Relaxed structures from a DFT study of the reaction Al-O + H2O → Al-OH + H-O of one molecule with one Al-O bond in amorphous Zr2Al2O7

They can include metastable forms, forms that only their symmetry keeps from distorting, and reference structures, such as a clean host or a free molecule. Many lattices were held, and may come from another functional. Learned potentials proposed many of the starting structures, and made any amorphous part.

A cell of the film with the gas or its products, at a minimum along the reaction's path (20 Al, 2 H, 71 O and 20 Zr atoms), relaxed in r2SCAN+rVV10:
113
Lattice="10.7148 -0.112 -0.1172 -0.1106 10.9551 0.1812 -0.1167 0.1838 10.5795" pbc="T T T"
O 9.454 2.424 0.043
O 4.956 0.797 0.149
O 8.868 7.265 0.167
O 7.811 10.586 0.204
Zr 9.895 0.255 0.428
O 6.939 5.35 0.531
O 1.386 7.519 0.537
O 9.557 5.055 0.86
Zr 3.058 0.262 1.008
O 3.626 9.001 0.995
O 0.864 3.247 1.337
O 2.751 5.164 1.297
Al 5.393 5.001 1.373
Al 8.221 6.173 1.488
O 7.571 2.985 1.554
O 0.96 10.882 1.58
O 4.804 6.6 1.662
Zr 5.542 8.473 1.824
O 9.613 9.356 1.941
Zr 9.627 3.327 2.103
Zr 2.789 7.074 2.154
O 9.81 1.192 2.255
O 3.211 2.205 2.366
O 7.425 7.523 2.434
Zr 2.147 3.894 2.822
Al 0.521 9.689 2.783
O 5.315 4.194 2.909
O 6.461 9.867 2.923
O 8.195 5.046 3.022
O 3.125 10.744 3.241
O 1.734 8.548 3.288
Zr 6.791 3.085 3.438
O 5.654 1.393 3.514
O 0.196 4.383 3.526
O 4.325 8.105 3.519
Zr 8.369 9.049 3.503
Al 3.863 1.315 3.739
O 2.432 5.834 3.766
Al 9.591 0.914 3.982
O 8.968 2.652 4.045
O 10.513 10.203 4.178
O 8.153 0.006 4.265
Al 3.082 9.27 4.353
Al 6.216 10.861 4.418
Al 8.221 5.944 4.502
O 9.162 7.453 4.579
O 1.85 2.875 4.718
O 4.667 10.024 5.051
O 6.574 6.13 5.156
O 7.136 8.861 5.286
Zr -0.047 3.586 5.367
Zr 5.375 7.833 5.419
O 10.529 1.184 5.533
O 3.788 1.493 5.497
O 6.837 3.37 5.537
Al 2.289 6.092 5.553
O 9.294 5.243 5.745
O 3.35 7.746 5.696
O 3.834 4.806 5.835
O 2.117 9.887 5.933
O 6.416 0.58 5.992
O 0.986 7.383 5.989
Al 0.437 10.53 5.956
Al 10.011 7.306 6.181
O 1.289 4.738 6.28
Zr 2.853 3.099 6.587
Zr 5.709 4.792 6.564
O 9.81 9.162 6.68
Al 2.208 8.307 7.045
Zr 7.535 9.901 7.021
Zr 4.357 10.913 6.988
O 9.261 3.007 7.06
O 5.537 9.108 7.077
Zr 7.176 2.148 7.218
Al 10.247 1.456 7.417
O 5.178 2.94 7.444
O 5.277 6.607 7.42
O 8.639 0.621 7.519
Al 9.035 4.882 7.488
O 2.608 6.453 7.517
O 1.1 2.559 7.719
H 3.551 6.254 7.725
O 0.619 10.982 7.743
O 9.635 6.641 7.828
O 3.336 1.29 7.971
O 7.324 4.528 8.013
H 1.999 5.884 8.052
O 6.023 0.197 8.323
O 3.461 9.115 8.276
Al -0.146 9.552 8.442
O 7.501 8.598 8.487
O 3.225 4.154 8.563
O 1.089 8.318 8.612
Al 1.78 0.956 8.818
Zr 5.239 8.073 8.82
O 9.643 4.565 9.127
O 0.03 1.339 9.439
O 6.749 2.361 9.445
Zr 4.363 2.665 9.401
O 1.289 5.329 9.669
O 3.625 7.059 9.774
O 9.685 9.648 9.757
Zr 0.51 3.379 9.939
Zr 10.454 6.602 9.852
Al 6.409 0.653 9.987
Al 2.435 8.701 9.981
O 2.079 10.494 9.997
Al 3.081 5.338 10.081
O 2.403 2.109 10.188
Zr 7.84 4.001 10.156
Al 8.031 8.984 10.166
O 6.194 8.691 10.531
O 4.581 4.315 10.588

A cell of the film after the reaction (20 Al, 2 H, 71 O and 20 Zr atoms), relaxed in r2SCAN+rVV10:
113
Lattice="10.7148 -0.112 -0.1172 -0.1106 10.9551 0.1812 -0.1167 0.1838 10.5795" pbc="T T T"
O 9.454 2.416 0.06
O 4.959 0.805 0.164
O 8.879 7.246 0.153
O 7.804 10.576 0.211
Zr 9.89 0.244 0.44
O 6.924 5.342 0.532
O 1.407 7.523 0.548
O 9.534 5.029 0.865
Zr 3.058 0.251 1.01
O 3.643 9.022 0.993
Al 5.343 5.023 1.331
O 2.782 5.172 1.302
O 0.861 3.246 1.382
Al 8.215 6.163 1.479
O 7.573 2.974 1.565
O 0.962 10.894 1.597
O 4.821 6.632 1.656
Zr 5.56 8.499 1.818
O 9.632 9.345 1.961
Zr 9.623 3.319 2.11
Zr 2.814 7.083 2.163
O 9.79 1.175 2.268
O 3.184 2.234 2.44
O 7.445 7.522 2.433
Zr 2.151 3.937 2.846
Al 0.54 9.689 2.794
O 5.276 4.198 2.863
O 6.501 9.871 2.938
O 8.181 5.031 3.026
O 3.157 10.746 3.233
O 1.764 8.562 3.29
Zr 6.772 3.146 3.425
O 5.683 1.415 3.507
O 0.168 4.401 3.548
O 4.359 8.124 3.501
Zr 8.385 9.027 3.516
Al 3.903 1.305 3.741
O 2.444 5.857 3.806
Al 9.606 0.882 3.993
O 8.983 2.63 4.069
O 10.549 10.204 4.196
Al 3.114 9.276 4.362
Al 6.246 10.891 4.416
Al 8.237 5.93 4.507
O 8.069 10.931 4.499
O 9.193 7.425 4.593
O 1.81 3.02 4.823
O 4.705 10.053 5.034
O 6.574 6.107 5.114
Zr 10.583 3.441 5.231
O 7.188 8.819 5.313
Zr 5.414 7.841 5.41
O 10.547 1.188 5.539
O 3.768 1.502 5.489
O 6.828 3.362 5.534
Al 2.391 6.162 5.608
O 9.272 5.155 5.727
O 3.393 7.815 5.654
O 3.833 4.804 5.848
O 6.418 0.595 5.994
O 1.015 7.423 5.966
O 2.169 9.918 5.959
Al 0.484 10.536 5.972
Al 10.052 7.378 6.186
O 1.266 4.804 6.412
Zr 2.882 3.079 6.63
Zr 5.718 4.801 6.555
O 9.837 9.185 6.693
Zr 7.542 9.914 7.018
Zr 4.342 10.898 6.982
O 9.254 2.993 7.069
Al 2.254 8.259 7.091
O 5.543 9.13 7.072
Zr 7.161 2.143 7.23
H 1.241 5.217 7.301
Al 10.25 1.458 7.439
O 5.382 6.636 7.385
O 8.644 0.622 7.535
O 5.162 2.956 7.453
Al 9.013 4.877 7.485
O 2.619 6.504 7.493
O 1.091 2.573 7.739
H 3.533 6.292 7.713
O 9.662 6.617 7.78
O 0.633 10.999 7.755
O 3.334 1.289 7.979
O 7.313 4.519 8.013
O 6.02 0.222 8.322
O 3.479 9.142 8.296
O 7.524 8.61 8.478
Al -0.129 9.577 8.463
O 3.165 4.111 8.558
O 1.081 8.327 8.639
Al 1.782 0.963 8.838
Zr 5.248 8.066 8.806
O 9.63 4.559 9.121
Zr 4.361 2.669 9.417
O 0.03 1.33 9.457
O 6.746 2.367 9.457
O 1.238 5.301 9.754
Zr 10.49 6.62 9.833
O 3.639 7.084 9.78
O 9.69 9.649 9.776
Al 6.41 0.658 9.99
Zr 0.503 3.374 9.981
Al 3.035 5.373 9.986
Al 2.453 8.704 9.986
O 2.071 10.493 10.009
O 2.402 2.102 10.216
Zr 7.843 4.006 10.162
Al 8.037 8.972 10.162
O 4.562 4.356 10.525
O 6.207 8.668 10.519

A cell of the film after the reaction (20 Al, 2 H, 71 O and 20 Zr atoms), relaxed in r2SCAN+rVV10:
113
Lattice="10.9056 -0.0565 -0.1702 -0.058 10.5838 0.0321 -0.1712 0.032 10.5591" pbc="T T T"
Al 7.363 2.674 -0.002
O 9.118 3.08 -0.016
O 3.284 5.032 0.077
H 9.875 7.882 0.108
Zr 4.077 6.997 0.15
O 9.099 8.5 0.151
Al 2.335 9.495 0.24
Zr 9.859 5.214 0.332
O 6.276 3.879 0.704
O 0.62 3.982 0.696
O 4.115 9.087 0.716
O 9.272 0.388 1.153
O 8.317 6.263 1.215
Zr 7.061 10.322 1.296
Al 6.424 5.506 1.414
O 2.349 6.918 1.396
Zr 10.495 2.387 1.478
O 6.87 8.344 1.471
Zr 5.005 2.189 1.622
O 7.339 1.898 1.794
Zr 2.091 4.911 1.81
O 3.386 0.962 1.983
O 4.825 6.128 2.059
O 2.122 9.426 2.097
O 5.58 0.137 2.425
O 3.388 3.41 2.429
O 9.235 3.783 2.397
O 0.482 0.803 2.542
O 0.151 5.912 2.482
Al 3.917 9.8 2.471
Zr 8.394 7.695 2.738
O 10.277 8.733 2.681
Zr 1.165 7.838 2.764
Al 9.814 10.481 2.9
O 7.002 5.949 3.14
O 8.119 9.857 3.134
O 0.854 3.32 3.185
O 5.708 3.246 3.313
Zr 2.146 1.515 3.486
Al 5.406 7.021 3.507
Zr 7.649 2.671 3.647
O 4.218 8.364 3.639
O 2.687 5.604 3.79
O 9.435 1.435 3.896
Zr 10.337 4.625 3.962
Zr 4.139 4.155 4.311
O 9.324 6.644 4.283
O 6.882 7.957 4.336
O 3.438 0.036 4.411
O 6.711 1.212 4.817
O 8.414 4.184 4.807
O 1.458 7.938 4.752
O 3.19 2.513 4.933
O 5.281 5.837 4.945
Zr 7.255 9.883 5.05
O 0.972 0.837 5.244
Zr 7.482 6.025 5.298
Al 2.311 6.393 5.333
Al 3.618 9.024 5.274
Al 10.396 1.679 5.41
O 0.593 5.782 5.511
O 9.43 9.35 5.488
Zr 4.721 1.317 5.771
O 0.017 3.411 5.822
O 5.325 3.322 5.939
O 5.263 9.687 5.917
Zr 10.542 7.612 5.971
O 3.563 7.425 6.198
O 2.91 4.979 6.368
O 9.223 1.239 6.662
O 9.023 6.43 6.703
Al 1.781 0.442 6.768
O 2.307 9.378 6.769
O 6.286 7.201 6.973
O 7.528 9.666 7.034
O 7.046 4.77 7.059
Zr 4.867 5.753 7.112
O 3.303 1.181 7.307
Zr 0.957 4.611 7.263
Al 9.245 10.037 7.264
O 5.721 1.425 7.612
Al 6.187 3.191 7.551
Al 6.071 8.84 7.577
O 0.885 6.68 7.745
O 0.608 1.236 7.846
O 10.419 8.74 7.756
Al 8.539 5.257 7.917
Al 3.142 8.207 7.887
O 9.979 4.164 8.114
O 4.886 4.118 8.409
O 4.527 9.313 8.362
Zr 9.471 2.134 8.574
O 3.957 6.712 8.59
O 7.509 2.825 8.716
O 1.953 3.4 8.726
O 9.028 0.108 8.948
Zr 4.49 0.652 9.038
H 7.643 9.42 9.145
Al 0.51 7.886 9.174
Al 1.491 1.72 9.294
O 6.881 8.82 9.299
O 8.29 6 9.427
Al 3.535 3.861 9.476
O 2.271 8.219 9.465
O 2.517 0.367 9.728
O 0.008 1.573 10.292
O 3.938 2.372 10.275
O -0.149 6.721 10.32
Al 7.435 7.392 10.333
O 6.131 1.09 10.371
Al 9.882 10.196 10.404
O 5.884 6.522 10.472
O 0.41 9.32 10.465

A cell of the film with the gas or its products, at a minimum along the reaction's path (20 Al, 2 H, 71 O and 20 Zr atoms), relaxed in r2SCAN+rVV10:
113
Lattice="10.9056 -0.0565 -0.1702 -0.058 10.5838 0.0321 -0.1712 0.032 10.5591" pbc="T T T"
Al 7.661 7.06 -0.08
Al 7.381 2.829 -0.049
O 9.207 3.026 -0.046
O 3.365 5.028 0.112
O 5.981 6.54 0.092
Zr 3.955 7.031 0.054
Al 2.301 9.421 0.201
Zr 9.985 5.218 0.352
O 6.135 3.884 0.641
O 4.105 9.056 0.697
O 0.704 3.958 0.771
O 9.299 0.29 1.088
O 7.285 8.524 1.074
Zr 7.044 10.501 1.132
O 8.939 6.758 1.15
O 2.248 6.978 1.266
Zr 4.879 2.202 1.54
Zr 10.472 2.43 1.546
Al 6.007 5.387 1.469
O 7.479 1.977 1.721
O 3.287 0.986 1.891
Zr 2.151 4.978 1.851
O 2.082 9.441 2.024
O 4.536 5.995 2.207
O 5.531 0.208 2.301
O 9.228 3.927 2.323
Al 3.864 9.852 2.448
O 3.301 3.379 2.468
O 0.254 5.919 2.496
O 0.434 0.801 2.573
Zr 1.079 7.898 2.705
O 10.216 8.801 2.723
O 6.932 6.156 2.786
Zr 8.333 7.84 2.763
Al 9.72 10.525 2.9
O 7.992 9.95 3.134
O 5.673 3.303 3.203
O 0.779 3.317 3.265
Zr 2.11 1.543 3.475
Al 5.344 7.008 3.517
Zr 7.596 2.711 3.608
O 4.206 8.385 3.569
O 2.651 5.606 3.823
O 9.422 1.528 3.851
Zr 10.31 4.67 3.947
O 3.336 0.028 4.256
Zr 4.11 4.175 4.315
O 9.269 6.694 4.292
O 6.822 7.947 4.356
O 8.318 4.272 4.721
O 1.451 7.994 4.687
O 6.72 1.294 4.816
O 3.185 2.514 4.932
O 5.375 5.808 4.909
Zr 7.104 9.905 5.093
Al 3.554 9.065 5.207
O 0.96 0.893 5.316
Al 2.275 6.442 5.331
Al 10.385 1.746 5.37
O 0.554 5.838 5.448
Zr 7.524 6.106 5.386
O 9.337 9.351 5.468
O 5.159 9.849 5.714
Zr 4.689 1.341 5.772
O -0.058 3.485 5.817
O 5.322 3.37 5.936
Zr 10.536 7.673 5.904
O 3.586 7.445 6.113
O 2.917 5.005 6.313
O 9.306 1.248 6.677
O 2.328 9.423 6.729
O 9.054 6.434 6.801
Al 1.758 0.483 6.855
O 6.273 7.21 7.021
O 7.073 4.782 7.076
Zr 4.874 5.72 7.064
O 7.469 9.728 7.079
Zr 0.916 4.699 7.239
Al 9.222 10.062 7.232
O 3.323 1.18 7.326
Al 6.227 3.179 7.544
O 1.031 6.837 7.549
O 5.715 1.438 7.594
O 10.462 8.807 7.678
Al 3.132 8.165 7.793
O 0.706 1.391 7.985
Al 8.526 5.242 8.026
Al 6.366 8.701 8.021
O 9.985 4.171 8.087
O 4.607 9.126 8.294
O 4.937 4.116 8.421
O 3.883 6.615 8.547
Zr 9.644 2.176 8.57
O 1.925 3.6 8.637
O 7.571 2.779 8.687
H 7.163 0.127 9.023
O 9.188 0.108 8.967
Zr 4.554 0.512 9.007
O 7.823 8.034 9.022
Al 0.479 7.873 9.085
H 8.303 8.851 9.242
Al 1.788 1.831 9.409
Al 3.511 3.945 9.395
O 2.25 8.193 9.408
O 6.484 10.075 9.467
O 2.522 0.197 9.62
O 8.093 5.516 9.687
O -0.141 6.466 9.9
O 3.505 2.351 10.141
O 0.208 1.577 10.398
Al 10.206 10.501 10.385
O 5.865 1.479 10.459
O 0.294 9.158 10.504

A cell of the film after the reaction (20 Al, 2 H, 71 O and 20 Zr atoms), relaxed in r2SCAN+rVV10:
113
Lattice="10.9056 -0.0565 -0.1702 -0.058 10.5838 0.0321 -0.1712 0.032 10.5591" pbc="T T T"
Al 7.394 2.857 -0.088
O 9.211 2.972 -0.064
O 3.351 5.038 0.103
O 6.02 6.561 0.086
Zr 3.982 7.032 0.084
Al 2.313 9.424 0.207
Zr 9.993 5.215 0.355
O 6.151 3.9 0.626
O 4.112 9.043 0.715
O 0.702 3.941 0.777
O 9.31 0.298 1.107
O 7.334 8.528 1.069
Zr 7.074 10.503 1.133
O 8.938 6.741 1.156
O 2.26 6.981 1.289
Zr 4.916 2.211 1.533
Zr 10.47 2.416 1.549
Al 6.049 5.406 1.458
O 7.466 1.986 1.736
Zr 2.144 4.978 1.847
O 3.313 0.997 1.894
O 2.087 9.45 2.032
O 4.565 6.031 2.167
O 5.544 0.203 2.275
O 9.232 3.918 2.323
O 3.317 3.391 2.458
O 0.254 5.919 2.515
Al 3.872 9.855 2.451
O 0.439 0.8 2.591
Zr 1.095 7.898 2.724
O 10.226 8.794 2.737
O 6.954 6.141 2.803
Zr 8.348 7.828 2.769
Al 9.729 10.517 2.909
O 8.005 9.939 3.143
O 5.68 3.319 3.195
O 0.785 3.312 3.269
Zr 2.119 1.544 3.466
Al 5.346 7.014 3.508
Zr 7.595 2.714 3.62
O 4.193 8.382 3.576
O 2.661 5.616 3.819
O 9.423 1.52 3.859
Zr 10.312 4.658 3.955
O 3.345 0.031 4.258
Zr 4.109 4.17 4.314
O 9.268 6.694 4.343
O 6.814 7.951 4.333
O 8.327 4.269 4.745
O 1.434 7.99 4.713
O 6.721 1.281 4.806
O 3.178 2.511 4.93
O 5.359 5.817 4.898
Zr 7.106 9.893 5.101
Al 3.554 9.065 5.211
O 0.971 0.888 5.322
Al 2.271 6.442 5.331
Al 10.394 1.733 5.367
Zr 7.506 6.125 5.401
O 0.553 5.824 5.463
O 9.307 9.302 5.514
O 5.157 9.847 5.709
Zr 4.691 1.329 5.758
O -0.05 3.471 5.824
O 5.32 3.342 5.895
Zr 10.511 7.636 5.948
O 3.571 7.45 6.127
O 2.921 5.011 6.318
O 9.343 1.222 6.69
O 2.332 9.429 6.738
Al 1.78 0.49 6.854
O 8.99 6.389 6.911
O 6.969 4.826 7.025
O 6.258 7.272 6.96
Zr 4.862 5.769 7.059
O 7.441 9.773 7.09
Zr 0.93 4.689 7.249
O 3.347 1.186 7.327
Al 9.192 10.041 7.284
Al 6.182 3.2 7.507
O 5.752 1.457 7.592
O 1.002 6.814 7.58
O 10.432 8.783 7.721
Al 3.147 8.195 7.812
O 0.737 1.38 8.005
Al 8.435 4.984 8.045
Al 6.365 8.724 8.035
O 10.032 4.146 8.095
H 8.321 7.452 8.287
O 4.613 9.167 8.282
O 4.903 4.13 8.389
Zr 9.731 2.147 8.562
O 7.613 3.005 8.608
O 1.934 3.575 8.649
O 3.923 6.661 8.563
O 7.828 7.995 8.941
O 9.158 0.167 8.988
Zr 4.604 0.529 9.001
Al 0.488 7.869 9.115
H 7.276 10.507 9.164
Al 1.823 1.815 9.438
Al 3.513 3.947 9.402
O 2.259 8.195 9.416
O 6.496 10.006 9.505
O 2.57 0.197 9.633
O 8.131 5.52 9.68
O -0.091 6.469 9.964
O 3.549 2.354 10.152
O 0.233 1.547 10.412
O 5.942 1.499 10.417
Al 10.184 10.479 10.389
Al 7.528 7.13 10.455
O 0.307 9.167 10.508

A cell of the film after the gas was taken out (20 Al, 70 O and 20 Zr atoms), relaxed in r2SCAN+rVV10:
110
Lattice="10.9056 -0.0565 -0.1702 -0.058 10.5838 0.0321 -0.1712 0.032 10.5591" pbc="T T T"
O 9.144 3.007 -0.091
Al 7.465 7.186 0.014
O 3.345 5.006 0.095
Zr 4.039 6.971 0.157
Al 2.326 9.438 0.17
O 5.98 6.296 0.285
Zr 9.919 5.349 0.358
O 6.109 3.706 0.475
O 0.632 4.017 0.709
O 4.098 9.014 0.694
O 9.251 0.096 1.05
O 8.889 6.987 1.097
Zr 7.051 10.233 1.133
O 2.33 6.913 1.355
Zr 4.936 2.097 1.453
Zr 10.475 2.476 1.463
O 6.803 8.319 1.641
O 7.419 1.845 1.66
Al 6.059 5.071 1.655
O 3.29 0.934 1.808
Zr 2.118 4.915 1.832
O 2.082 9.41 2.006
O 5.527 0.184 2.257
O 9.209 3.92 2.297
O 3.367 3.33 2.358
O 4.605 5.842 2.351
Al 3.882 9.807 2.425
O 0.429 0.832 2.456
O 0.206 5.944 2.479
Zr 1.164 7.862 2.763
Al 9.76 10.506 2.848
O 7.046 5.983 2.934
Zr 8.411 7.805 2.865
O 10.305 8.787 2.851
O 5.812 3.499 2.974
O 0.821 3.343 3.174
O 8.049 9.918 3.167
Zr 2.132 1.527 3.386
Zr 7.635 2.632 3.545
Al 5.46 7.043 3.459
O 4.232 8.349 3.55
O 9.464 1.522 3.796
O 2.61 5.529 3.848
Zr 10.342 4.644 3.938
O 3.333 0.009 4.209
Zr 4.206 4.228 4.19
O 9.303 6.613 4.311
O 6.873 7.903 4.42
O 6.692 1.236 4.688
O 8.383 4.154 4.73
O 1.645 8.021 4.721
O 3.255 2.538 4.776
O 5.362 5.87 4.946
Zr 7.112 9.852 5.134
O 0.971 0.876 5.243
Al 3.493 9.018 5.173
Al 10.396 1.725 5.344
Zr 7.516 5.973 5.296
O 0.571 5.858 5.444
Al 2.319 6.416 5.363
O 9.276 9.284 5.535
Zr 4.69 1.321 5.65
O 5.139 9.826 5.675
O 5.413 3.333 5.758
O -0.008 3.463 5.786
Zr 10.485 7.625 5.968
O 3.616 7.452 6.205
O 2.906 5.028 6.407
O 9.274 1.224 6.609
Al 1.754 0.503 6.799
O 8.996 6.45 6.772
O 2.383 9.461 6.777
O 7.049 4.786 7.036
Zr 4.898 5.801 7.091
O 3.291 1.287 7.216
Zr 0.929 4.682 7.245
O 6.346 7.219 7.152
O 7.428 9.743 7.158
Al 9.177 10.047 7.293
Al 6.214 3.186 7.43
O 5.713 1.451 7.473
O 0.912 6.767 7.615
O 10.427 8.786 7.721
O 0.681 1.412 7.904
Al 3.253 8.267 7.864
Al 8.486 5.274 8.002
O 9.958 4.224 8.073
Al 6.384 8.702 8.092
O 4.889 4.096 8.305
O 4.705 9.31 8.35
Zr 9.584 2.186 8.501
O 7.539 2.801 8.603
O 4.064 6.752 8.64
O 1.926 3.566 8.684
O 9.195 0.199 8.933
Zr 4.478 0.659 8.867
Al 0.504 7.887 9.107
Al 1.71 1.829 9.355
Al 3.541 3.926 9.389
O 2.279 8.191 9.399
O 2.497 0.227 9.554
O 8.119 5.838 9.595
O 7.074 8.733 9.715
O -0.052 6.523 10.038
O 3.625 2.317 10.101
O 6.004 1.098 10.276
Al 10.174 10.48 10.332
O 0.176 1.59 10.356
Al 7.201 2.65 10.423
O 0.333 9.197 10.472

A cell of the film with the gas or its products, at a minimum along the reaction's path (20 Al, 2 H, 71 O and 20 Zr atoms), relaxed in r2SCAN+rVV10:
113
Lattice="10.6867 0.0143 -0.0203 0.0135 10.9245 -0.0034 -0.0197 -0.003 10.4677" pbc="T T T"
O 8.593 0.337 0.042
Al 3.859 2.651 0.015
O 8.247 8.035 0.013
O 5.63 2.791 0.152
Zr 2.76 7.678 0.316
O 7.8 4.255 0.351
O 5.825 9.799 0.454
O 0.449 0.927 0.609
O 1.982 5.546 0.833
O 9.68 6.096 0.807
Al 9.54 4.254 1.055
O 2.878 2.981 1.442
O 5.068 4.616 1.597
O 2.068 10.156 1.577
Zr 5.414 6.553 1.711
O 7.813 9.639 1.794
O 6.992 1.119 2.049
Zr 6.803 3.169 1.952
O 1.498 7.564 1.961
Zr 8.904 7.787 1.984
O 4.069 8.107 1.998
Zr 9.125 0.475 2.063
O 8.921 2.762 2.097
O 10.12 9.525 2.133
Al 6.267 10.453 2.051
Zr 2.02 1.291 2.195
O 7.283 6.469 2.349
O 10.67 4.405 2.471
Al 0.951 5.921 2.48
Al 1.026 9.108 2.517
O 3.842 0.432 2.942
Zr 3.709 4.15 3.121
O 0.167 1.419 3.16
O 5.314 2.674 3.292
O 10.301 6.957 3.389
O 4.618 6.033 3.546
Zr 3.762 9.39 3.528
Al 10.231 3.086 3.579
O 5.862 9.753 3.596
O 7.225 4.349 3.757
O 2.09 5.337 3.806
O 2.59 2.479 3.912
O 8.045 7.974 3.996
O 1.661 9.349 4.106
O 8.591 10.738 4.12
Al 7.402 6.135 4.17
Al 7.317 9.541 4.744
Zr 4.185 1.5 4.771
O 9.034 2.479 4.885
Al 6.341 3.297 4.928
O 4.617 3.785 5.218
O 0.32 3.896 5.177
Al 4.499 6.621 5.19
O 4.09 8.301 5.185
Al 9.451 0.791 5.302
Zr 9.797 7.637 5.268
O 3.392 10.649 5.427
O 6.145 1.589 5.524
O 6.227 6.453 5.525
Al 1.668 5.209 5.588
O 8.653 5.921 5.612
O 0.563 0.659 5.707
Al 1.573 10.037 5.751
O 0.704 6.6 6.105
O 3.373 5.767 6.198
O 8.26 8.769 6.229
O 6.142 9.865 6.156
Zr 9.251 3.974 6.339
O 0.047 9.188 6.278
O 7.155 3.965 6.37
O 3.306 2.059 6.594
Al 4.224 9.49 6.703
O 8.631 0.376 6.786
Zr 1.335 2.181 6.836
Al 7.062 5.737 6.952
Zr 3.979 3.918 7.221
O 1.851 4.177 7.19
O 2.402 9.251 7.192
Zr 6.554 0.788 7.433
Al 6.783 8.603 7.374
Al 9.296 9.741 7.533
O 10.191 2.775 7.577
O 5.035 8.108 7.633
O 5.486 2.622 7.949
Zr 1.11 7.749 7.877
O 5.498 5.284 8.021
O 4.763 10.734 7.955
O 7.344 7.084 8.069
O 9.78 8.065 8.147
O 8.392 4.912 8.154
O 7.539 9.791 8.522
O 7.995 2.152 8.646
Al 4.555 6.737 8.584
O 1.414 1.471 8.68
O 0.243 5.94 8.733
O 10.447 10.603 8.677
O 2.753 6.643 8.805
Zr 6.869 3.694 8.988
Zr 9.95 1.579 9.322
O 3.322 3.777 9.27
Zr 9.04 6.587 9.276
O 6.205 0.796 9.607
Zr 1.477 4.654 9.6
Al 4.675 10.579 9.741
O 1.09 8.535 9.839
O 3.388 9.372 9.837
Zr 1.631 10.567 9.844
H 7.125 0.762 10.023
H 5.872 1.775 10.135
O 10.549 3.536 10.217
O 4.769 6.858 10.308
Al 7.595 9.668 10.35
O 3.497 0.921 10.364

A cell of the film with the gas or its products, at a minimum along the reaction's path (20 Al, 2 H, 71 O and 20 Zr atoms), relaxed in r2SCAN+rVV10:
113
Lattice="10.6867 0.0143 -0.0203 0.0135 10.9245 -0.0034 -0.0197 -0.003 10.4677" pbc="T T T"
O 8.627 0.388 0.041
Al 3.934 2.639 0
O 8.192 8.065 0.012
O 5.698 2.776 0.157
Zr 2.734 7.682 0.318
O 7.817 4.305 0.359
O 0.542 0.963 0.539
O 5.715 9.729 0.528
O 1.984 5.55 0.842
O 9.672 6.129 0.814
Al 9.546 4.276 1.052
O 2.943 2.985 1.431
O 5.075 4.633 1.595
O 2.081 10.142 1.59
Zr 5.401 6.573 1.708
O 7.779 9.695 1.774
Zr 6.797 3.192 1.932
O 1.432 7.579 1.927
Zr 8.878 7.818 1.969
O 4 8.059 2.028
O 6.995 1.122 2.063
Zr 2.065 1.286 2.135
O 8.923 2.757 2.077
O 10.093 9.574 2.125
Al 6.2 10.477 2.073
Zr 9.082 0.499 2.179
O 7.272 6.495 2.35
O 10.658 4.422 2.477
Al 0.937 5.939 2.481
Al 0.996 9.124 2.509
O 3.915 0.421 2.898
O 0.187 1.423 3.112
Zr 3.719 4.153 3.119
O 5.331 2.681 3.291
O 10.281 6.98 3.384
Zr 3.727 9.389 3.519
Al 10.259 3.08 3.569
O 4.644 6.023 3.559
O 5.847 9.726 3.609
O 7.229 4.36 3.754
O 2.092 5.353 3.8
O 2.603 2.455 3.892
O 8.039 7.998 3.991
O 1.625 9.328 4.107
Al 7.392 6.144 4.166
O 8.565 10.753 4.154
Zr 4.208 1.485 4.759
Al 7.284 9.531 4.76
O 9.046 2.482 4.869
Al 6.344 3.29 4.916
O 4.619 3.779 5.214
O 0.353 3.872 5.175
Al 4.506 6.628 5.193
O 4.067 8.299 5.177
Zr 9.786 7.648 5.261
Al 9.415 0.804 5.354
O 3.357 10.649 5.4
O 6.142 1.584 5.535
O 6.233 6.466 5.541
Al 1.686 5.227 5.586
O 8.656 5.928 5.595
O 0.527 0.656 5.683
Al 1.543 10.036 5.746
O 0.692 6.596 6.1
O 3.386 5.768 6.202
O 8.239 8.768 6.233
O 6.114 9.857 6.167
Zr 9.242 4.004 6.318
O 0.021 9.192 6.291
O 7.157 3.958 6.359
O 3.309 2.057 6.574
Zr 1.339 2.221 6.73
Al 4.194 9.477 6.694
O 8.604 0.381 6.826
Al 7.042 5.72 6.971
Zr 3.991 3.903 7.219
O 1.87 4.19 7.187
O 2.375 9.245 7.183
Al 6.758 8.58 7.366
Zr 6.519 0.753 7.495
O 10.2 2.803 7.543
O 5.008 8.088 7.621
Al 9.27 9.736 7.557
Zr 1.082 7.741 7.88
O 4.704 10.715 7.942
O 5.495 2.594 7.973
O 5.491 5.267 8.031
O 8.384 4.908 8.148
O 7.321 7.074 8.078
O 9.755 8.058 8.152
O 7.514 9.764 8.52
O 1.413 1.454 8.568
Al 4.535 6.722 8.584
O 8.021 2.141 8.734
O 0.224 5.939 8.74
O 10.426 10.599 8.695
O 2.73 6.622 8.809
Zr 6.865 3.671 9.029
Zr 10.048 1.639 9.273
O 3.343 3.764 9.268
Zr 9.013 6.591 9.289
O 6.204 0.639 9.633
Zr 1.51 4.679 9.591
Al 4.648 10.573 9.744
O 1.069 8.535 9.83
O 3.364 9.36 9.818
Zr 1.629 10.562 9.794
H 6.025 1.511 10.112
H 7.808 0.902 10.236
O 10.573 3.566 10.216
O 4.745 6.862 10.307
Al 7.451 9.69 10.343
O 3.47 0.922 10.372
